Relaxed structures from a DFT study of interstitial H near the interface of SiO2 on Si(001) (model 2)

They can include metastable forms and reference structures, such as a clean host or a free molecule. Learned potentials proposed many of the starting structures, and made any amorphous part.

A periodic cell (H7O84Si167, charge -1), relaxed in HSE06:
258
Lattice="12.1738 0 0 0 12.1738 0 0.0833 -0.0539 29.9199" pbc="T T T"
H 8.254 10.903 0.036
H 12.134 8.162 0.083
Si 9.049 7.077 0.278
Si 4.075 5.235 0.694
O 7.893 8.152 0.661
Si 1.002 0.406 0.848
Si 5.696 10.358 0.86
O 8.512 5.754 1.049
H 3.539 1.28 1.057
Si 10.002 3.075 1.097
O 3.802 6.769 1.116
Si 11.174 7.789 1.139
Si 12.171 4.107 1.242
O 2.096 11.427 1.199
Si 4.944 1.726 1.264
Si 11.003 11.669 1.299
Si 7.205 8.934 1.957
O 2.809 9.026 2.003
Si 1.13 2.346 2.311
Si 8.691 4.667 2.259
Si 6.022 12.14 2.317
Si 4.727 3.737 2.386
Si 9.893 1.172 2.452
Si 12.039 6.075 2.499
Si 3.508 7.627 2.474
Si 10.992 9.683 2.517
Si 2.52 10.552 2.512
Si 5.571 7.979 3.545
Si 7.896 0.637 3.606
Si 6.709 4.278 3.568
Si 8.989 9.216 3.608
Si 2.946 2.999 3.709
Si 4.282 11.513 3.739
Si 10.254 5.471 3.85
Si 1.773 6.656 3.761
Si 11.618 1.811 3.864
Si 0.627 10.247 3.872
Si 6.086 6.118 4.942
Si 7.289 2.455 4.981
Si 9.607 7.379 5.044
Si 8.472 11.003 5.028
Si 3.611 1.173 5.059
Si 2.365 4.818 5.09
Si 4.906 9.691 5.054
Si 10.947 3.65 5.165
Si 1.194 8.432 5.196
Si 12.183 12.122 5.155
Si 4.262 5.463 6.346
Si 5.468 1.832 6.366
Si 9.081 3.029 6.428
Si 7.836 6.707 6.414
Si 11.467 7.892 6.446
Si 3.074 9.085 6.436
Si 6.683 10.359 6.414
Si 10.3 11.546 6.423
Si 1.831 0.583 6.474
Si 0.583 4.26 6.51
Si 6.074 0.01 7.747
Si 4.866 3.651 7.742
Si 9.712 1.2 7.776
Si 1.207 2.407 7.819
Si 8.485 4.876 7.767
Si 12.116 6.092 7.826
Si 3.654 7.264 7.77
Si 7.262 8.533 7.778
Si 10.913 9.733 7.793
Si 2.451 10.92 7.792
Si 7.896 0.586 9.12
Si 11.546 1.781 9.148
Si 3.047 3.035 9.136
Si 6.675 4.254 9.135
Si 1.807 6.71 9.135
Si 5.447 7.918 9.14
Si 9.088 9.121 9.135
Si 0.596 10.331 9.129
Si 4.269 11.574 9.126
Si 10.297 5.461 9.164
Si 3.649 1.2 10.503
Si 7.272 2.392 10.472
Si 10.919 3.606 10.481
Si 2.425 4.875 10.468
Si 6.087 6.104 10.482
Si 9.71 7.319 10.496
Si 1.206 8.534 10.515
Si 4.852 9.759 10.492
Si 8.509 10.948 10.496
Si 12.173 12.132 10.523
Si 9.097 2.961 11.822
Si 0.585 4.252 11.794
Si 4.26 5.487 11.818
Si 6.677 10.372 11.842
Si 1.842 0.562 11.88
Si 5.469 1.793 11.869
Si 7.896 6.734 11.857
Si 11.529 7.938 11.86
Si 3.029 9.189 11.867
Si 10.345 11.5 11.877
Si 1.236 2.442 13.135
Si 8.488 4.828 13.092
Si 12.112 6.072 13.133
Si 3.677 7.34 13.139
Si 9.698 1.134 13.209
Si 4.893 3.662 13.17
Si 7.338 8.607 13.215
Si 10.971 9.722 13.326
Si 6.019 12.128 13.263
Si 2.418 10.944 13.352
Si 11.588 1.792 14.44
Si 1.792 6.744 14.376
Si 3.072 3.041 14.487
Si 6.73 4.269 14.521
Si 10.262 5.423 14.461
Si 5.507 7.964 14.505
Si 7.858 0.515 14.59
Si 9.124 9.165 14.695
Si 0.592 10.346 14.769
Si 4.255 11.502 14.751
Si 2.54 4.985 15.675
Si 7.391 2.442 15.836
Si 10.966 3.594 15.766
Si 6.35 6.208 15.8
Si 9.393 7.113 15.857
Si 12.147 0.151 16.007
Si 3.656 1.293 15.951
Si 1.152 8.348 15.976
Si 4.852 9.568 16.113
Si 8.482 10.983 16.141
O 7.862 6.657 16.423
Si 0.61 4.479 16.927
Si 4.223 6.039 17.006
Si 11.477 7.279 17.117
Si 10.093 0.278 17.219
Si 5.558 1.997 17.18
Si 9.341 2.6 17.165
Si 1.787 0.93 17.337
Si 3.206 8.218 17.288
Si 6.748 9.962 17.527
O 12.108 5.84 17.566
O 5.322 3.346 18.056
O 6.008 0.857 18.236
H 2.166 11.978 18.225
Si 1.47 3.023 18.502
O 11.333 8.034 18.538
O 9.119 3.361 18.626
Si 4.283 4.417 18.678
O 2.998 8.494 18.901
O 2.906 3.623 19.008
Si 6.027 11.615 18.994
O 9.99 10.165 19.147
O 8.839 7.891 19.45
Si 7.285 8.419 19.352
Si 10.513 11.675 19.37
O 6.273 7.14 19.496
Si 10.27 8.644 19.559
O 4.542 11.364 19.599
O 0.514 2.986 19.809
O 12.086 11.764 19.806
O 4.894 4.951 20.076
Si 8.917 3.202 20.228
O 7.078 11.705 20.226
O 7.906 1.981 20.509
Si 2.961 8.321 20.512
O 9.655 0.06 20.626
Si 5.41 6.368 20.649
H 7.042 9.238 20.56
O 2.359 0.026 20.8
O 10.336 2.851 20.906
Si 8.133 0.462 21.007
O 8.296 4.501 20.972
O 4.102 7.268 21.004
O 1.47 7.909 20.981
O 11.002 8.652 20.987
Si 3.685 11.27 20.96
Si 0.775 12.129 21.14
Si 11.911 2.767 21.195
O 3.271 9.738 21.204
O 0.216 1.333 21.76
Si 12.223 7.921 21.757
O 6.359 5.997 21.916
O 11.743 6.39 21.873
O 0.616 10.97 22.22
O 4.613 11.722 22.193
O 0.069 3.853 22.318
Si 7.4 4.803 22.305
H 7.95 0.316 22.451
O 6.641 3.435 22.741
Si 12.036 5.287 23.001
O 0.132 8.67 23.201
Si 12.198 10.259 23.525
O 8.319 5.244 23.569
Si 4.662 0.004 23.738
O 5.038 1.568 23.724
O 1.234 5.71 23.713
O 10.679 10.78 23.729
Si 6.185 2.636 24.076
O 10.87 5.339 24.102
O 3.193 11.918 24.357
O 5.74 11.38 24.615
Si 9.455 4.847 24.668
O 7.413 1.833 24.767
O 9.577 3.237 24.808
O 0.931 10.645 24.812
O 8.232 10.693 24.863
O 3.342 5.16 25.007
O 5.697 6.329 24.988
O 6.385 8.893 24.987
Si 9.764 11.136 25.02
O 5.591 3.719 25.093
O 9.741 0.579 25.216
Si 1.757 5.32 25.177
Si 6.746 10.412 25.416
Si 2.391 11.012 25.418
Si 8.878 1.934 25.454
Si 4.84 5.061 25.534
O 1.077 3.903 25.597
O 3.168 9.64 25.759
Si 6.073 7.61 25.901
O 9.191 5.551 26.103
O 1.368 6.516 26.184
O 10.422 10.206 26.162
O 2.972 2.513 26.631
Si 1.405 2.867 26.8
O 7.368 7.298 26.811
O 4.807 7.912 26.849
O 2.271 11.851 26.8
O 0.487 1.512 26.861
H 3.357 1.702 26.964
O 8.739 2.203 27.033
O 6.635 10.582 27.03
O 4.831 5.12 27.14
Si 3.662 8.988 27.171
O 12.053 8.395 27.349
Si 8.302 6.099 27.351
Si 1.123 7.348 27.546
Si 11.267 9.809 27.468
Si 1 0.185 27.671
O 12.228 11.072 27.772
O 7.375 4.881 27.869
O 2.421 8.249 27.885
O 1.096 3.674 28.149
O 4.274 10.135 28.103
O 5.677 2.912 28.188
Si 5.846 4.508 28.225
O 5.388 0.321 28.268
O 9.667 0.222 28.427
Si 5.707 10.88 28.394
Si 8.955 1.671 28.532
O 9.175 6.671 28.592
O 0.911 6.245 28.719
O 10.212 9.766 28.691
Si 5.95 1.601 29.095
O 1.343 0.673 29.174
O 7.555 1.46 29.297
Si 1.294 4.761 29.309
O 9.79 2.745 29.406
Si 9.704 11.123 29.469
O 5.466 5.148 29.649
O 2.858 4.7 29.769

A periodic cell (H7O84Si167, net moment 1 μB), relaxed in HSE06:
258
Lattice="12.1738 0 0 0 12.1738 0 0.0833 -0.0539 29.9199" pbc="T T T"
Si 9.049 7.131 0.031
H 12.132 8.285 0.068
Si 7.159 9.616 0.16
H 8.359 10.793 0.216
Si 4.123 5.234 0.729
Si 0.998 0.482 0.85
Si 9.951 3.253 1.029
H 3.608 1.128 1.127
Si 11.113 7.873 1.054
Si 12.148 4.191 1.232
O 8.319 6.192 1.15
O 3.964 6.783 1.191
O 2.047 11.47 1.222
Si 5.016 1.548 1.36
Si 10.963 11.817 1.388
O 2.963 9.137 1.92
Si 8.595 4.897 2.155
Si 1.095 2.418 2.309
Si 4.74 3.663 2.365
Si 9.788 1.354 2.456
Si 11.982 6.173 2.458
Si 3.509 7.69 2.477
Si 6.878 9.601 2.501
Si 10.884 9.737 2.492
Si 2.465 10.581 2.531
Si 6.097 11.933 2.515
Si 6.684 4.349 3.529
Si 7.877 0.697 3.718
Si 2.923 3.054 3.696
Si 1.727 6.742 3.72
Si 5.434 8.119 3.713
Si 8.941 9.291 3.704
Si 10.201 5.534 3.797
Si 4.201 11.543 3.826
Si 11.576 1.871 3.854
Si 0.55 10.251 3.853
Si 6.066 6.178 4.932
Si 7.267 2.559 4.999
Si 2.342 4.896 5.049
Si 12.152 -0.01 5.13
Si 3.571 1.249 5.069
Si 10.912 3.725 5.136
Si 9.585 7.409 5.057
Si 8.484 11.08 5.124
Si 1.146 8.474 5.207
Si 4.79 9.781 5.218
Si 4.228 5.531 6.335
Si 5.44 1.902 6.368
Si 9.069 3.097 6.433
Si 7.807 6.755 6.421
Si 1.791 0.629 6.467
Si 0.559 4.326 6.479
Si 11.434 7.924 6.467
Si 2.97 9.136 6.527
Si 6.656 10.427 6.46
Si 10.317 11.603 6.478
Si 4.825 3.714 7.742
Si 6.047 0.085 7.767
Si 9.699 1.268 7.792
Si 1.17 2.466 7.8
Si 8.458 4.927 7.778
Si 12.094 6.129 7.838
Si 3.61 7.297 7.797
Si 7.232 8.58 7.792
Si 10.9 9.769 7.821
Si 2.386 10.992 7.836
Si 7.878 0.639 9.129
Si 3.012 3.076 9.129
Si 6.644 4.297 9.134
Si 5.416 7.956 9.147
Si 9.063 9.158 9.145
Si 4.239 11.625 9.134
Si 11.529 1.838 9.159
Si 10.274 5.5 9.172
Si 1.777 6.732 9.16
Si 0.557 10.373 9.173
Si 12.138 0.008 10.541
Si 3.619 1.246 10.507
Si 7.245 2.438 10.478
Si 10.895 3.649 10.494
Si 2.397 4.899 10.484
Si 6.061 6.14 10.485
Si 9.69 7.355 10.503
Si 1.186 8.564 10.532
Si 4.825 9.801 10.493
Si 8.485 10.99 10.497
Si 9.072 2.994 11.828
Si 0.56 4.278 11.809
Si 4.241 5.509 11.822
Si 6.655 10.403 11.84
Si 1.819 0.593 11.886
Si 5.445 1.826 11.873
Si 7.875 6.761 11.857
Si 11.508 7.965 11.868
Si 3.012 9.215 11.873
Si 10.315 11.536 11.886
Si 1.212 2.465 13.143
Si 8.465 4.856 13.096
Si 12.089 6.098 13.142
Si 3.661 7.363 13.138
Si 9.666 1.164 13.218
Si 4.875 3.689 13.179
Si 7.319 8.634 13.21
Si 5.998 -0.019 13.262
Si 10.951 9.75 13.324
Si 2.399 10.968 13.35
Si 11.565 1.808 14.441
Si 1.778 6.761 14.37
Si 3.052 3.058 14.487
Si 6.717 4.283 14.53
Si 10.24 5.441 14.465
Si 5.494 7.977 14.5
Si 7.835 0.534 14.599
Si 9.108 9.183 14.688
Si 4.24 11.515 14.745
Si 0.575 10.363 14.763
Si 2.52 5 15.672
Si 10.947 3.609 15.765
Si 6.337 6.222 15.799
Si 3.642 1.303 15.94
Si 7.375 2.457 15.852
Si 9.376 7.133 15.856
Si 12.128 0.161 16
Si 1.141 8.364 15.964
Si 4.843 9.579 16.105
Si 8.469 10.991 16.139
O 7.845 6.678 16.424
Si 0.587 4.501 16.924
Si 4.211 6.038 16.999
Si 11.466 7.302 17.105
Si 10.087 0.269 17.231
Si 5.535 1.996 17.182
Si 9.34 2.595 17.165
Si 1.771 0.941 17.316
Si 3.2 8.217 17.261
Si 6.747 9.947 17.518
O 12.088 5.863 17.567
O 5.282 3.334 18.069
O 5.983 0.842 18.224
H 2.135 11.991 18.212
Si 1.441 3.025 18.481
O 11.328 8.086 18.512
O 9.146 3.356 18.629
Si 4.248 4.416 18.68
O 2.999 8.473 18.874
O 2.862 3.639 19.014
Si 6.011 11.596 18.974
O 9.907 10.15 19.187
Si 7.288 8.391 19.342
O 8.838 7.842 19.43
Si 10.48 11.645 19.389
O 6.271 7.119 19.509
O 4.518 11.315 19.549
Si 10.249 8.63 19.553
O 0.458 2.931 19.766
O 12.048 11.668 19.848
O 4.863 4.942 20.079
Si 8.91 3.192 20.221
O 7.04 11.699 20.226
O 7.889 1.973 20.479
Si 2.943 8.289 20.478
H 7.067 9.221 20.547
O 9.63 0.062 20.636
O 2.338 0.024 20.727
Si 5.395 6.351 20.652
O 8.248 4.483 20.942
O 1.456 7.836 20.92
Si 3.64 11.238 20.893
Si 8.1 0.459 20.994
O 10.313 2.87 20.951
O 4.097 7.267 21.003
O 10.994 8.619 20.977
Si 0.772 12.097 21.136
Si 11.899 2.738 21.177
O 3.2 9.718 21.163
O 0.187 1.297 21.741
Si 12.223 7.871 21.715
O 6.325 5.957 21.932
O 11.725 6.347 21.852
O 4.56 11.669 22.135
O 0.142 3.821 22.28
Si 7.369 4.757 22.285
O 0.733 10.976 22.271
H 7.909 0.332 22.44
O 6.629 3.383 22.75
Si 12.054 5.243 22.965
O 0.194 8.619 23.155
O 8.327 5.167 23.533
Si 0.14 10.193 23.528
O 5.078 1.448 23.689
O 1.222 5.719 23.705
O 10.805 10.737 23.742
Si 4.681 12.069 23.68
Si 6.178 2.547 24.06
O 10.883 5.236 24.064
O 5.79 11.19 24.444
O 3.254 11.839 24.398
Si 9.473 4.695 24.579
O 9.605 3.08 24.657
O 8.303 10.539 24.658
O 7.398 1.761 24.79
O 6.499 8.694 24.914
O 1.042 10.48 24.851
O 3.354 5.183 24.963
O 5.773 6.166 25.015
Si 9.798 11.034 24.961
O 5.515 3.58 25.092
O 9.709 0.459 25.23
Si 1.771 5.35 25.159
Si 6.827 10.245 25.215
Si 8.891 1.844 25.407
Si 4.825 4.954 25.518
Si 2.476 10.93 25.468
O 1.115 3.936 25.62
O 3.354 9.624 25.843
Si 6.182 7.456 25.887
O 9.189 5.283 26.057
O 1.415 6.563 26.169
O 10.38 10.11 26.156
O 3.029 2.454 26.655
O 0.58 1.554 26.826
Si 1.493 2.912 26.816
O 7.465 7.108 26.809
O 6.747 10.463 26.832
O 4.939 7.813 26.855
O 2.285 11.736 26.857
O 8.812 2.194 26.982
O 4.756 4.966 27.132
Si 3.817 8.901 27.219
H 3.717 2.579 27.315
Si 8.325 5.828 27.302
O 12.171 8.488 27.375
Si 11.307 9.853 27.435
Si 1.197 7.38 27.542
Si 1.044 0.225 27.646
O 12.124 11.217 27.714
O 7.31 4.66 27.806
O 2.542 8.207 27.915
O 5.465 2.758 28.247
O 1.206 3.698 28.181
Si 5.777 4.362 28.218
O 4.518 9.963 28.229
Si 5.985 10.661 28.262
O 5.784 0.083 28.445
O 9.451 0.195 28.458
Si 8.964 1.755 28.511
O 9.29 6.256 28.538
O 0.916 6.287 28.706
O 10.276 9.821 28.706
O 1.338 0.688 29.171
Si 5.996 1.518 29.191
O 7.589 1.768 29.339
O 9.929 2.741 29.344
Si 1.31 4.817 29.324
Si 9.86 11.188 29.472
O 5.472 5.085 29.621
O 8.068 8.268 29.565
O 2.857 4.808 29.829

A periodic cell (H6O84Si167), relaxed in r2SCAN:
257
Lattice="12.1738 0 0 0 12.1738 0 0.0833 -0.0539 29.9199" pbc="T T T"
Si 7.463 9.791 0.008
H 12.147 8.297 0.061
Si 4.127 5.169 0.714
Si 0.919 0.462 0.795
Si 9.957 3.223 0.993
Si 11.103 7.889 1.026
H 3.658 1.002 1.104
O 8.317 6.202 1.142
Si 12.146 4.197 1.203
O 3.928 6.702 1.22
O 1.987 11.462 1.197
Si 10.854 11.794 1.248
Si 5.061 1.444 1.308
O 2.929 9.126 1.881
Si 8.592 4.885 2.111
Si 1.07 2.403 2.274
Si 4.755 3.572 2.35
Si 6.909 9.661 2.314
Si 9.793 1.332 2.436
Si 11.973 6.184 2.427
Si 10.878 9.778 2.447
Si 3.489 7.685 2.457
Si 2.428 10.573 2.496
Si 6.107 11.946 2.648
Si 6.679 4.356 3.504
Si 5.444 8.191 3.625
Si 2.9 3.038 3.671
Si 1.708 6.75 3.711
Si 8.921 9.387 3.661
Si 7.91 0.749 3.77
Si 11.561 1.879 3.842
Si 10.185 5.55 3.77
Si 0.528 10.267 3.841
Si 4.144 11.546 3.846
Si 6.06 6.225 4.879
Si 7.255 2.604 5.024
Si 2.334 4.898 5.025
Si 9.528 7.448 5.008
Si 12.144 0.008 5.13
Si 3.541 1.266 5.084
Si 10.899 3.741 5.123
Si 1.128 8.487 5.193
Si 4.777 9.783 5.209
Si 8.491 11.115 5.161
Si 4.22 5.559 6.301
Si 5.423 1.918 6.373
Si 9.068 3.124 6.447
Si 7.786 6.774 6.404
Si 11.398 7.951 6.432
Si 1.772 0.641 6.485
Si 0.55 4.335 6.464
Si 2.955 9.139 6.521
Si 6.64 10.444 6.468
Si 10.323 11.629 6.502
Si 4.815 3.743 7.731
Si 6.032 0.101 7.778
Si 9.69 1.292 7.81
Si 1.154 2.486 7.808
Si 8.446 4.954 7.781
Si 12.07 6.147 7.811
Si 3.597 7.306 7.794
Si 7.217 8.591 7.794
Si 10.889 9.779 7.826
Si 2.38 10.998 7.841
Si 7.867 0.657 9.141
Si 3.001 3.102 9.129
Si 6.631 4.316 9.136
Si 4.226 11.638 9.148
Si 11.519 1.86 9.177
Si 10.264 5.522 9.173
Si 1.753 6.748 9.15
Si 5.401 7.968 9.153
Si 9.05 9.172 9.152
Si 0.549 10.381 9.182
Si 3.607 1.268 10.514
Si 7.232 2.458 10.489
Si 10.881 3.672 10.509
Si 2.376 4.918 10.489
Si 6.047 6.154 10.497
Si 9.681 7.371 10.514
Si 1.176 8.574 10.542
Si 4.815 9.812 10.507
Si 8.473 11.004 10.51
Si 12.128 0.021 10.551
Si 9.058 3.013 11.845
Si 0.547 4.294 11.828
Si 4.223 5.524 11.832
Si 1.809 0.61 11.898
Si 5.432 1.842 11.886
Si 7.866 6.773 11.869
Si 11.499 7.977 11.883
Si 3.001 9.224 11.888
Si 6.647 10.413 11.858
Si 10.304 11.55 11.901
Si 8.454 4.874 13.12
Si 9.655 1.18 13.235
Si 1.2 2.478 13.165
Si 4.858 3.703 13.197
Si 12.08 6.113 13.166
Si 3.65 7.373 13.159
Si 7.311 8.641 13.232
Si 5.99 -0.004 13.278
Si 10.941 9.761 13.341
Si 2.391 10.982 13.367
Si 1.769 6.769 14.4
Si 11.552 1.821 14.466
Si 3.04 3.068 14.516
Si 10.23 5.457 14.494
Si 5.485 7.982 14.522
Si 7.824 0.549 14.622
Si 6.702 4.299 14.551
Si 9.103 9.19 14.713
Si 0.564 10.375 14.782
Si 4.234 11.526 14.764
Si 2.508 5.007 15.709
Si 10.936 3.623 15.794
Si 6.321 6.229 15.836
Si 7.366 2.476 15.875
Si 9.369 7.145 15.896
Si 12.112 0.168 16.027
Si 3.635 1.308 15.967
Si 1.135 8.379 15.991
Si 4.84 9.588 16.125
Si 8.461 10.999 16.163
O 7.834 6.685 16.46
Si 0.576 4.506 16.965
Si 4.197 6.038 17.048
Si 11.465 7.316 17.142
Si 5.532 2.001 17.209
Si 9.331 2.607 17.199
Si 10.073 0.275 17.271
Si 1.764 0.931 17.339
Si 3.199 8.232 17.291
Si 6.749 9.933 17.54
O 12.087 5.876 17.614
O 5.266 3.32 18.123
O 6.014 0.836 18.227
H 2.123 11.963 18.216
Si 1.423 3.008 18.513
O 11.334 8.12 18.542
O 9.149 3.373 18.661
Si 4.229 4.407 18.729
O 3.016 8.515 18.9
Si 6.012 11.589 18.984
O 2.838 3.631 19.063
O 9.854 10.15 19.235
O 8.841 7.816 19.448
Si 7.288 8.366 19.362
Si 10.453 11.641 19.43
O 6.271 7.09 19.522
O 4.501 11.323 19.525
Si 10.238 8.633 19.587
O 0.418 2.884 19.78
O 12.026 11.636 19.875
O 4.846 4.933 20.129
O 7.027 11.693 20.249
Si 8.895 3.196 20.253
O 7.866 1.976 20.486
Si 2.951 8.313 20.505
H 7.064 9.194 20.569
O 2.321 0.036 20.71
O 9.614 0.073 20.681
Si 5.389 6.347 20.685
O 1.458 7.856 20.922
Si 3.635 11.263 20.884
Si 8.076 0.466 21.023
O 10.289 2.866 21.003
O 8.228 4.493 20.96
O 4.1 7.281 21.025
O 10.988 8.624 21.011
Si 11.878 2.71 21.21
O 3.218 9.74 21.195
Si 0.764 12.076 21.153
Si 12.228 7.864 21.728
O 0.157 1.264 21.772
O 11.739 6.331 21.832
O 6.319 5.965 21.968
O 4.571 11.741 22.095
O 0.163 3.803 22.288
Si 7.367 4.763 22.318
O 0.779 10.94 22.277
H 7.872 0.351 22.468
O 6.635 3.384 22.785
Si 12.077 5.236 22.959
O 0.213 8.589 23.178
O 8.345 5.173 23.55
Si 0.171 10.169 23.541
O 5.087 1.45 23.729
O 1.249 5.732 23.682
O 10.838 10.725 23.725
Si 4.696 12.07 23.66
Si 6.203 2.534 24.098
O 10.908 5.23 24.061
O 5.812 11.154 24.369
O 3.268 11.815 24.369
O 9.63 3.05 24.615
Si 9.501 4.669 24.575
O 8.332 10.527 24.598
O 7.425 1.726 24.801
O 3.385 5.147 24.931
O 6.539 8.663 24.867
O 1.069 10.458 24.866
Si 9.825 11.009 24.946
O 5.8 6.141 25.007
Si 1.805 5.348 25.135
O 9.748 0.435 25.219
O 5.565 3.559 25.156
Si 6.855 10.223 25.156
Si 8.931 1.819 25.397
Si 4.846 4.94 25.528
Si 2.509 10.919 25.468
O 1.117 3.94 25.579
O 3.401 9.62 25.84
Si 6.228 7.439 25.864
O 9.229 5.221 26.067
O 10.391 10.074 26.14
O 1.478 6.559 26.159
O 3.047 2.51 26.614
O 0.596 1.548 26.773
Si 1.493 2.915 26.777
O 7.521 7.085 26.773
O 4.995 7.81 26.842
O 6.774 10.452 26.767
O 2.328 11.751 26.846
O 8.874 2.182 26.97
O 4.751 4.987 27.144
Si 3.876 8.9 27.218
H 3.705 2.545 27.317
Si 8.352 5.793 27.292
O 12.223 8.488 27.35
Si 11.325 9.843 27.429
Si 1.249 7.386 27.53
Si 1.054 0.222 27.607
O 12.148 11.211 27.657
O 7.313 4.639 27.79
O 2.6 8.202 27.917
O 1.173 3.691 28.145
Si 5.78 4.361 28.212
O 4.579 9.966 28.221
Si 6.059 10.656 28.226
O 5.444 2.757 28.25
O 5.827 0.093 28.359
O 9.354 0.094 28.42
Si 8.991 1.676 28.488
O 9.316 6.199 28.537
O 0.966 6.289 28.697
O 10.318 9.761 28.695
O 1.34 0.7 29.135
Si 6.031 1.504 29.135
O 7.608 1.811 29.313
O 9.994 2.628 29.333
Si 1.322 4.802 29.293
O 8.049 8.222 29.507
Si 9.559 11.009 29.47
O 5.497 5.07 29.632
O 2.88 4.733 29.787
Si 9.126 7.075 29.916
